Relaxed structures from a DFT study of P on O's site at the I2 stacking fault on (0001) in ZnO (P63mc)

They can include metastable forms and reference structures, such as a clean host or a free molecule. Learned potentials proposed many of the starting structures, and made any amorphous part.

A guest at one site (O119PZn120, charge -1), relaxed in r2SCAN:
240
Lattice="9.7068 -5.6042 0 0 11.2085 0 -1.6178 -0.934 26.0828" pbc="T T T"
O 4.853 -2.801 1.944
O 8.091 -2.8 1.95
O 3.238 0 1.949
O 6.473 0 1.946
O 1.619 2.804 1.949
O 4.857 2.803 1.943
O 0.002 5.602 1.944
O 3.237 5.604 1.947
O 1.621 8.406 1.95
O 0.002 0.001 1.953
O 8.089 2.801 1.95
O 6.471 5.604 1.95
Zn 6.469 -3.734 2.575
Zn 1.621 -0.935 2.583
Zn 4.858 -0.936 2.583
Zn 8.091 -0.93 2.583
Zn 0.002 1.871 2.583
Zn 3.24 1.87 2.576
Zn 6.469 1.867 2.583
Zn 1.619 4.674 2.583
Zn 4.852 4.668 2.583
Zn 8.089 4.67 2.581
Zn 0.002 7.469 2.575
Zn 3.24 7.471 2.583
O 6.466 -3.732 4.541
O 3.244 1.873 4.542
O 0.001 7.465 4.541
O 1.624 -0.936 4.552
O 4.862 -0.938 4.55
O 8.091 -0.925 4.55
O 0.002 1.874 4.552
O 6.465 1.865 4.55
O 1.619 4.679 4.55
O 4.848 4.666 4.55
O 8.086 4.669 4.552
O 3.244 7.469 4.55
Zn 4.855 -2.801 5.205
Zn 8.08 -2.795 5.176
Zn 0.001 0.001 5.178
Zn 3.247 0.006 5.177
Zn 6.473 0.001 5.204
Zn 1.629 2.809 5.177
Zn 4.855 2.803 5.206
Zn 8.09 2.791 5.176
Zn 0.001 5.605 5.205
Zn 3.237 5.605 5.204
Zn 6.462 5.611 5.176
Zn 1.619 8.395 5.176
O 8.066 -2.792 7.137
O 0.001 0.001 7.146
O 3.256 0.016 7.138
O 1.641 2.812 7.138
O 8.093 2.778 7.137
O 6.452 5.62 7.137
O 1.615 8.383 7.137
O 4.849 -2.798 7.171
O 6.472 0.001 7.169
O 4.859 2.806 7.171
O 0.001 5.599 7.17
O 3.236 5.605 7.169
Zn 1.643 -0.948 7.734
Zn 0.001 1.898 7.734
Zn 8.065 4.657 7.734
Zn 6.469 -3.734 7.821
Zn 4.851 -0.929 7.818
Zn 8.087 -0.937 7.818
Zn 3.239 1.87 7.821
Zn 6.476 1.869 7.818
Zn 1.62 4.667 7.818
Zn 4.857 4.675 7.818
Zn 0 7.47 7.821
Zn 3.231 7.474 7.818
O 1.675 -0.966 9.679
O 0 1.935 9.679
O 8.031 4.638 9.679
O 6.471 -3.735 9.788
O 4.853 -0.931 9.781
O 8.087 -0.935 9.781
O 3.236 1.869 9.788
O 6.474 1.868 9.781
O 1.619 4.669 9.781
O 4.854 4.673 9.781
O 0 7.472 9.788
O 3.233 7.473 9.781
Zn 0 0.001 10.21
Zn 4.848 -2.799 10.424
Zn 8.101 -2.815 10.443
Zn 3.218 -0.003 10.443
Zn 6.471 0.001 10.418
Zn 1.606 2.789 10.443
Zn 4.858 2.806 10.424
Zn 8.095 2.82 10.443
Zn 0 5.599 10.424
Zn 3.235 5.605 10.418
Zn 6.489 5.601 10.443
Zn 1.612 8.424 10.443
O 4.804 -2.774 12.403
O 8.004 -2.705 12.416
P -0.001 0 12.429
O 3.361 0.024 12.416
O 6.47 0 12.391
O 8.046 2.681 12.416
O 4.901 2.83 12.403
O 1.701 2.9 12.416
O -0.001 5.548 12.403
O 3.234 5.605 12.391
O 6.343 5.629 12.416
O 1.659 8.286 12.416
Zn 3.173 -1.832 13.029
Zn -0.001 3.665 13.029
Zn 6.532 3.772 13.029
Zn 7.893 -4.559 13.129
Zn 6.387 -1.829 13.056
Zn 8.096 0.843 13.056
Zn 1.811 1.046 13.129
Zn 4.928 0.987 13.056
Zn 3.318 3.776 13.055
Zn 1.609 6.447 13.055
Zn 4.777 6.591 13.056
Zn -0.002 9.117 13.129
O 3.214 -1.856 15.027
O 6.43 -1.85 15.045
O 8.092 0.89 15.045
O 4.889 0.96 15.045
O -0.001 3.713 15.026
O 6.49 3.748 15.026
O 3.275 3.755 15.045
O 1.613 6.494 15.045
O 4.816 6.564 15.045
O 8.005 -4.623 15.147
O 1.7 0.982 15.147
O -0.001 9.245 15.147
Zn 1.588 -0.917 15.631
Zn -0.001 1.834 15.631
Zn 8.117 4.687 15.631
Zn 6.397 -3.694 15.717
Zn 8.082 -0.979 15.654
Zn 4.816 -0.906 15.654
Zn 3.308 1.91 15.717
Zn 6.513 1.885 15.654
Zn 1.623 4.625 15.654
Zn 4.888 4.698 15.654
Zn -0.001 7.388 15.717
Zn 3.192 7.49 15.654
O 1.616 -0.934 17.637
O 4.844 -0.925 17.642
O 8.085 -0.946 17.642
O -0.001 1.866 17.637
O 6.483 1.871 17.642
O 1.621 4.658 17.642
O 4.862 4.679 17.642
O 8.09 4.671 17.637
O 3.223 7.475 17.642
O 6.445 -3.722 17.691
O 3.261 1.883 17.691
O -0.001 7.442 17.691
Zn 8.084 -4.668 18.236
Zn 1.622 0.936 18.235
Zn -0.001 9.335 18.236
Zn 3.225 -1.863 18.254
Zn 6.459 -1.852 18.273
Zn 4.873 0.935 18.273
Zn 8.08 0.915 18.273
Zn -0.001 3.725 18.254
Zn 6.48 3.741 18.254
Zn 3.247 3.753 18.273
Zn 1.626 6.519 18.273
Zn 4.833 6.539 18.273
O 8.088 -4.67 20.23
O 3.236 -1.869 20.239
O 1.62 0.935 20.229
O 0 3.736 20.239
O 6.472 3.736 20.239
O 0 9.338 20.23
O 6.469 -1.863 20.253
O 4.861 0.933 20.253
O 8.086 0.928 20.253
O 3.239 3.742 20.253
O 1.622 6.533 20.253
O 4.847 6.537 20.253
Zn 6.474 -3.738 20.849
Zn 1.614 -0.932 20.845
Zn 0 1.863 20.845
Zn 3.234 1.867 20.849
Zn 8.093 4.672 20.846
Zn 0 7.474 20.849
Zn 4.848 -0.934 20.865
Zn 8.092 -0.939 20.866
Zn 6.475 1.873 20.866
Zn 1.616 4.665 20.865
Zn 4.86 4.67 20.866
Zn 3.233 7.476 20.866
O 6.473 -3.737 22.833
O 1.617 -0.934 22.828
O 4.852 -0.934 22.842
O 8.091 -0.936 22.844
O 0.001 1.866 22.828
O 3.236 1.867 22.832
O 6.474 1.87 22.844
O 1.618 4.668 22.842
O 4.857 4.67 22.844
O 8.091 4.67 22.829
O 0.001 7.473 22.833
O 3.236 7.473 22.844
Zn 8.091 -4.671 23.453
Zn 3.232 -1.865 23.458
Zn 6.471 -1.871 23.456
Zn 1.618 0.933 23.452
Zn 4.853 0.936 23.456
Zn 8.092 0.934 23.458
Zn 0.001 3.73 23.458
Zn 3.238 3.734 23.456
Zn 6.477 3.739 23.461
Zn 1.616 6.538 23.456
Zn 4.856 6.54 23.458
Zn 0.001 9.341 23.453
O 8.091 -4.671 25.43
O 3.235 -1.866 25.433
O 6.472 -1.869 25.432
O 1.618 0.933 25.429
O 4.855 0.934 25.432
O 8.091 0.935 25.435
O 0.002 3.734 25.433
O 3.237 3.736 25.432
O 6.474 3.737 25.437
O 1.618 6.538 25.432
O 4.856 6.538 25.435
O 0.001 9.341 25.431
Zn 6.474 -3.736 26.06
Zn -1.615 -0.933 26.062
Zn 1.618 -0.934 26.06
Zn 4.855 -0.934 26.058
Zn 0.002 1.867 26.06
Zn 3.237 1.868 26.056
Zn 6.472 1.868 26.06
Zn -1.616 4.669 26.055
Zn 1.619 4.67 26.058
Zn 4.854 4.67 26.06
Zn 0.002 7.473 26.06
Zn 3.236 7.473 26.056

A guest at one site (O119PZn120, charge -1), relaxed in r2SCAN:
240
Lattice="9.7068 -5.6042 0 0 11.2085 0 -1.6178 -0.934 26.0828" pbc="T T T"
O 4.854 -2.8 1.957
O 8.091 -2.803 1.958
O 0.002 0.001 1.958
O 3.237 0.002 1.957
O 6.47 0.001 1.953
O 1.62 2.802 1.956
O 4.852 2.801 1.952
O 8.088 2.802 1.957
O 0.003 5.604 1.957
O 3.236 5.603 1.953
O 6.471 5.603 1.958
O 1.618 8.409 1.958
Zn 6.472 -3.736 2.581
Zn 1.619 -0.933 2.585
Zn 4.855 -0.933 2.586
Zn 8.089 -0.933 2.579
Zn 0.001 1.869 2.585
Zn 3.237 1.869 2.586
Zn 6.47 1.868 2.581
Zn 1.619 4.671 2.586
Zn 4.853 4.669 2.581
Zn 8.089 4.67 2.583
Zn 0 7.473 2.581
Zn 3.237 7.471 2.579
O 6.472 -3.736 4.552
O 1.619 -0.935 4.557
O 4.858 -0.935 4.558
O 8.09 -0.933 4.55
O 0 1.87 4.557
O 3.239 1.87 4.558
O 6.471 1.868 4.552
O 1.619 4.675 4.558
O 4.853 4.67 4.552
O 8.087 4.669 4.557
O 0 7.473 4.552
O 3.237 7.473 4.55
Zn 4.855 -2.806 5.189
Zn 8.085 -2.799 5.188
Zn -0.001 -0.001 5.183
Zn 3.239 -0.001 5.185
Zn 6.477 0.002 5.19
Zn 1.619 2.805 5.185
Zn 4.859 2.805 5.19
Zn 8.089 2.798 5.189
Zn -0.003 5.607 5.189
Zn 3.24 5.608 5.19
Zn 6.468 5.606 5.189
Zn 1.619 8.401 5.188
O 4.855 -2.812 7.156
O 8.08 -2.796 7.156
O -0.004 -0.002 7.153
O 3.241 -0.002 7.153
O 6.481 0.005 7.156
O 1.619 2.808 7.153
O 4.864 2.808 7.157
O 8.089 2.792 7.156
O -0.008 5.61 7.156
O 3.245 5.61 7.156
O 6.463 5.609 7.156
O 1.619 8.396 7.156
Zn 6.472 -3.737 7.814
Zn 1.618 -0.942 7.776
Zn 4.867 -0.941 7.777
Zn 8.091 -0.933 7.814
Zn -0.006 1.872 7.776
Zn 3.243 1.872 7.777
Zn 6.472 1.867 7.814
Zn 1.618 4.686 7.777
Zn 4.853 4.671 7.814
Zn 8.077 4.663 7.776
Zn 0 7.473 7.814
Zn 3.237 7.474 7.814
O 4.887 -0.953 9.735
O 1.619 -0.941 9.739
O -0.006 1.872 9.739
O 3.243 1.872 9.74
O 1.619 4.709 9.735
O 8.057 4.652 9.735
O 6.479 -3.741 9.779
O 8.098 -0.937 9.78
O 6.465 1.863 9.78
O 4.846 4.667 9.78
O 0 7.481 9.779
O 3.238 7.481 9.78
Zn -0.025 -0.014 10.333
Zn 3.262 -0.015 10.333
Zn 1.618 2.832 10.333
Zn 4.861 -2.801 10.428
Zn 8.097 -2.806 10.435
Zn 6.475 -0.006 10.428
Zn 4.847 2.798 10.435
Zn 8.083 2.803 10.428
Zn 0.005 5.61 10.428
Zn 3.233 5.61 10.428
Zn 6.469 5.599 10.428
Zn 1.619 8.415 10.435
O -0.057 -0.033 12.281
O 3.293 -0.033 12.281
O 1.618 2.868 12.281
O 4.858 -2.801 12.395
O 8.093 -2.804 12.406
O 6.473 -0.004 12.395
O 4.85 2.8 12.407
O 8.086 2.803 12.395
O 0.003 5.607 12.395
O 3.233 5.607 12.395
O 6.471 5.601 12.395
O 1.618 8.411 12.406
Zn 1.618 0.934 12.806
Zn 6.473 -1.868 13.048
Zn 8.09 0.934 13.03
Zn 6.471 3.736 13.048
Zn 1.618 6.54 13.048
Zn 4.854 6.539 13.03
Zn 8.108 -4.678 13.054
Zn 3.235 -1.848 13.054
Zn 4.836 0.926 13.054
Zn 0.017 3.725 13.054
Zn 3.22 3.725 13.054
Zn 0.002 9.36 13.053
O 7.963 -4.654 15.027
O 3.285 -1.985 15.027
O 6.43 -1.844 15.028
P 1.619 0.935 15.023
O 8.09 0.934 15.004
O 4.981 0.95 15.027
O -0.076 3.837 15.027
O 3.313 3.838 15.027
O 6.513 3.76 15.029
O 1.618 6.491 15.028
O 4.854 6.539 15.004
O -0.049 9.223 15.027
Zn 6.399 -3.692 15.671
Zn 1.618 -1.158 15.724
Zn 4.798 -0.901 15.653
Zn 8.015 -0.893 15.671
Zn 6.545 1.912 15.671
Zn -0.194 1.98 15.724
Zn 3.431 1.98 15.723
Zn 1.618 4.606 15.653
Zn 4.929 4.711 15.671
Zn 8.146 4.703 15.653
Zn 0.002 7.388 15.671
Zn 3.234 7.388 15.671
O 4.853 -0.933 17.646
O 1.618 4.669 17.646
O 8.09 4.671 17.646
O 6.451 -3.728 17.655
O 1.618 -1.019 17.732
O 8.072 -0.92 17.655
O -0.073 1.911 17.732
O 3.31 1.911 17.732
O 6.492 1.877 17.656
O 4.872 4.684 17.656
O -0.003 7.45 17.655
O 3.239 7.45 17.655
Zn 1.618 0.934 18.104
Zn 8.056 -4.682 18.29
Zn 3.263 -1.891 18.29
Zn 6.467 -1.865 18.272
Zn 4.888 0.923 18.29
Zn 8.09 0.934 18.291
Zn 6.477 3.739 18.272
Zn -0.006 3.771 18.29
Zn 3.243 3.771 18.29
Zn 1.618 6.532 18.272
Zn 4.854 6.538 18.291
Zn -0.026 9.317 18.29
O 1.618 0.934 20.166
O 8.074 -4.677 20.274
O 3.25 -1.878 20.274
O 6.473 -1.868 20.257
O 4.87 0.927 20.274
O 8.09 0.934 20.27
O 6.471 3.736 20.256
O -0.001 3.754 20.274
O 3.238 3.754 20.274
O 1.618 6.539 20.256
O 4.854 6.539 20.27
O -0.014 9.331 20.274
Zn 1.618 -0.915 20.814
Zn 0.017 1.859 20.814
Zn 3.22 1.859 20.814
Zn 6.469 -3.731 20.882
Zn 4.858 -0.936 20.882
Zn 8.084 -0.934 20.881
Zn 6.475 1.874 20.881
Zn 1.618 4.675 20.883
Zn 4.86 4.67 20.881
Zn 8.086 4.668 20.883
Zn 0.004 7.468 20.882
Zn 3.233 7.468 20.881
O 1.618 -0.93 22.815
O 0.004 1.866 22.815
O 3.232 1.866 22.815
O 6.47 -3.733 22.862
O 4.855 -0.935 22.862
O 8.086 -0.934 22.861
O 6.474 1.871 22.861
O 1.618 4.672 22.862
O 4.857 4.67 22.861
O 8.089 4.67 22.863
O 0.002 7.47 22.862
O 3.235 7.47 22.861
Zn 1.618 0.934 23.443
Zn 8.1 -4.664 23.456
Zn 3.226 -1.863 23.454
Zn 6.47 -1.867 23.478
Zn 4.844 0.941 23.454
Zn 8.09 0.934 23.474
Zn 0 3.724 23.454
Zn 3.237 3.725 23.454
Zn 6.474 3.738 23.478
Zn 1.618 6.536 23.478
Zn 4.854 6.538 23.474
Zn 0.011 9.346 23.456
O 8.093 -4.669 25.439
O 3.232 -1.866 25.437
O 1.618 0.934 25.427
O 4.851 0.936 25.437
O 0.001 3.732 25.437
O 3.236 3.733 25.437
O 0.004 9.343 25.439
O 6.472 -1.868 25.454
O 8.09 0.934 25.452
O 6.473 3.737 25.455
O 1.618 6.538 25.454
O 4.854 6.539 25.452
Zn 3.237 -3.731 26.065
Zn 6.476 -3.739 26.065
Zn -1.613 -0.932 26.063
Zn 1.619 -0.93 26.063
Zn 4.85 -0.932 26.059
Zn 0.004 1.867 26.063
Zn 3.233 1.866 26.059
Zn 6.468 1.866 26.065
Zn -1.613 4.668 26.065
Zn 1.618 4.666 26.059
Zn 4.85 4.668 26.065
Zn 0 7.477 26.065

A guest at one site (O119PZn120, charge -1), relaxed in r2SCAN:
240
Lattice="9.7068 -5.6042 0 0 11.2085 0 -1.6178 -0.934 26.0828" pbc="T T T"
O 4.853 -2.814 1.944
O 8.08 -2.796 1.944
O -0.006 -0.004 1.933
O 3.236 -0.009 1.941
O 6.477 -0.004 1.932
O 1.611 2.806 1.941
O 4.861 2.806 1.94
O 8.098 2.808 1.944
O -0.01 5.608 1.944
O 3.236 5.61 1.932
O 6.482 5.608 1.944
O 1.619 8.394 1.944
Zn 6.472 -3.737 2.6
Zn 1.607 -0.943 2.567
Zn 4.865 -0.942 2.567
Zn 8.087 -0.934 2.602
Zn -0.012 1.862 2.567
Zn 3.236 1.867 2.554
Zn 6.484 1.862 2.567
Zn 1.617 4.683 2.567
Zn 4.855 4.683 2.567
Zn 8.091 4.671 2.602
Zn 0 7.472 2.6
Zn 3.236 7.469 2.602
O 1.595 -0.948 4.527
O 4.878 -0.948 4.527
O -0.023 1.853 4.527
O 3.236 1.867 4.52
O 6.495 1.853 4.527
O 1.619 4.697 4.527
O 4.854 4.697 4.527
O 6.472 -3.737 4.565
O 8.088 -0.934 4.567
O 8.091 4.67 4.567
O 0.001 7.472 4.565
O 3.236 7.47 4.567
Zn 3.236 -0.026 5.111
Zn 1.597 2.814 5.111
Zn 4.876 2.814 5.111
Zn 4.854 -2.801 5.212
Zn 8.091 -2.804 5.212
Zn 0.006 0.002 5.219
Zn 6.467 0.002 5.219
Zn 8.088 2.8 5.212
Zn 0.002 5.603 5.212
Zn 3.236 5.597 5.219
Zn 6.47 5.603 5.212
Zn 1.619 8.407 5.212
O 3.236 -0.059 7.051
O 1.568 2.831 7.051
O 4.905 2.831 7.051
O 4.848 -2.811 7.176
O 8.086 -2.794 7.176
O 0.026 0.014 7.188
O 6.447 0.014 7.188
O 8.094 2.811 7.176
O -0.009 5.602 7.176
O 3.236 5.574 7.188
O 6.482 5.602 7.176
O 1.625 8.397 7.176
Zn 3.236 1.867 7.601
Zn 6.472 -3.737 7.81
Zn 1.654 -0.929 7.832
Zn 4.819 -0.929 7.832
Zn 8.07 -0.924 7.815
Zn 0.023 1.895 7.832
Zn 6.449 1.895 7.832
Zn 1.606 4.636 7.832
Zn 4.867 4.636 7.832
Zn 8.109 4.681 7.815
Zn 3.236 7.449 7.816
Zn 0.001 7.471 7.81
O 6.472 -3.736 9.779
O 1.588 -1.06 9.801
O 4.884 -1.059 9.801
O 8.031 -0.901 9.79
O -0.123 1.904 9.801
P 3.237 1.868 9.822
O 6.595 1.904 9.801
O 8.148 4.703 9.79
O 1.526 4.757 9.801
O 4.948 4.759 9.801
O 3.236 7.404 9.79
O 0.001 7.471 9.779
Zn 4.842 -2.897 10.44
Zn 8.013 -2.745 10.44
Zn 0.076 0.043 10.402
Zn 6.397 0.043 10.402
Zn 8.167 2.859 10.44
Zn 3.236 5.517 10.402
Zn -0.087 5.641 10.44
Zn 6.56 5.642 10.44
Zn 1.63 8.311 10.44
Zn 3.236 -0.221 10.535
Zn 1.427 2.911 10.535
Zn 5.045 2.912 10.535
O 4.848 -2.848 12.43
O 8.053 -2.775 12.43
O 0.027 0.015 12.403
O 6.445 0.015 12.403
O 8.126 2.829 12.43
O -0.042 5.621 12.43
O 3.236 5.573 12.403
O 6.514 5.622 12.43
O 1.624 8.36 12.43
O 3.236 -0.097 12.545
O 1.535 2.849 12.545
O 4.938 2.85 12.545
Zn 8.13 -4.643 13.034
Zn 6.428 -1.847 13.034
Zn 1.647 0.95 13.032
Zn 4.825 0.95 13.032
Zn 8.049 0.961 13.034
Zn 3.236 3.702 13.032
Zn 1.615 6.489 13.034
Zn 4.857 6.489 13.034
Zn 0.045 9.362 13.034
Zn 3.236 -1.957 13.11
Zn -0.076 3.78 13.11
Zn 6.549 3.78 13.11
O 8.101 -4.66 15.028
O 6.456 -1.865 15.028
O 1.618 0.933 15.044
O 4.854 0.933 15.044
O 8.078 0.945 15.028
O 3.236 3.735 15.044
O 1.614 6.522 15.028
O 4.858 6.522 15.028
O 0.016 9.344 15.028
O 3.236 -1.905 15.089
O -0.031 3.753 15.089
O 6.503 3.753 15.089
Zn 6.472 -3.737 15.633
Zn 0.001 7.472 15.633
Zn 1.629 -0.93 15.656
Zn 4.844 -0.93 15.655
Zn 8.055 -0.915 15.666
Zn 0.01 1.874 15.656
Zn 3.236 1.867 15.652
Zn 6.462 1.874 15.655
Zn 1.618 4.658 15.655
Zn 4.855 4.658 15.655
Zn 8.125 4.69 15.667
Zn 3.236 7.431 15.667
O 6.472 -3.737 17.622
O 1.62 -0.934 17.64
O 4.852 -0.935 17.64
O 8.079 -0.929 17.646
O 0.002 1.868 17.64
O 3.236 1.867 17.638
O 6.47 1.869 17.64
O 1.617 4.668 17.64
O 4.854 4.668 17.64
O 8.1 4.676 17.647
O 0 7.472 17.622
O 3.236 7.459 17.646
Zn 3.236 -1.875 18.246
Zn -0.005 3.738 18.246
Zn 6.477 3.739 18.245
Zn 8.089 -4.663 18.254
Zn 6.465 -1.873 18.253
Zn 1.619 0.934 18.254
Zn 4.853 0.934 18.252
Zn 8.09 0.941 18.252
Zn 3.236 3.734 18.252
Zn 1.611 6.534 18.253
Zn 4.861 6.534 18.252
Zn 0.007 9.336 18.254
O 8.089 -4.668 20.232
O 3.235 -1.87 20.228
O 6.47 -1.87 20.232
O 1.618 0.933 20.234
O 4.853 0.934 20.232
O 8.09 0.936 20.23
O -0.001 3.736 20.228
O 3.236 3.735 20.232
O 6.474 3.737 20.228
O 1.616 6.537 20.232
O 4.856 6.537 20.23
O 0.002 9.338 20.232
Zn 8.088 -0.934 20.847
Zn 6.471 1.869 20.848
Zn 1.617 4.668 20.85
Zn 4.855 4.669 20.848
Zn 8.091 4.671 20.849
Zn 3.236 7.47 20.847
Zn 6.471 -3.737 20.854
Zn 1.62 -0.935 20.852
Zn 4.851 -0.935 20.85
Zn 0.001 1.869 20.852
Zn 3.236 1.868 20.853
Zn 0 7.472 20.854
O 6.471 -3.737 22.828
O 1.618 -0.935 22.828
O 4.853 -0.935 22.826
O 8.089 -0.934 22.822
O 0 1.868 22.828
O 3.236 1.867 22.829
O 6.472 1.867 22.823
O 1.618 4.669 22.826
O 4.853 4.67 22.823
O 8.09 4.67 22.825
O -0.001 7.472 22.828
O 3.236 7.471 22.822
Zn 6.472 -1.868 23.449
Zn 6.471 3.735 23.448
Zn 1.619 6.538 23.449
Zn 8.089 -4.671 23.453
Zn 3.236 -1.871 23.453
Zn 1.618 0.933 23.455
Zn 4.855 0.934 23.452
Zn 8.088 0.933 23.452
Zn -0.002 3.737 23.453
Zn 3.237 3.737 23.452
Zn 4.853 6.537 23.452
Zn 0 9.339 23.453
O 8.086 -4.67 25.425
O 3.237 -1.872 25.424
O 6.474 -1.87 25.419
O 1.618 0.933 25.428
O 4.857 0.934 25.424
O 8.089 0.933 25.423
O -0.002 3.738 25.424
O 3.238 3.738 25.424
O 6.469 3.734 25.418
O 1.618 6.54 25.419
O 4.853 6.538 25.423
O -0.001 9.337 25.425
Zn 4.857 -0.937 26.05
Zn 1.618 4.674 26.05
Zn 6.467 -3.734 26.06
Zn 1.618 -0.939 26.054
Zn 8.085 -0.932 26.061
Zn -0.003 1.87 26.054
Zn 3.239 1.869 26.053
Zn 6.475 1.87 26.06
Zn 4.858 4.672 26.06
Zn 8.086 4.667 26.05
Zn 0 7.467 26.06
Zn 3.236 7.467 26.061
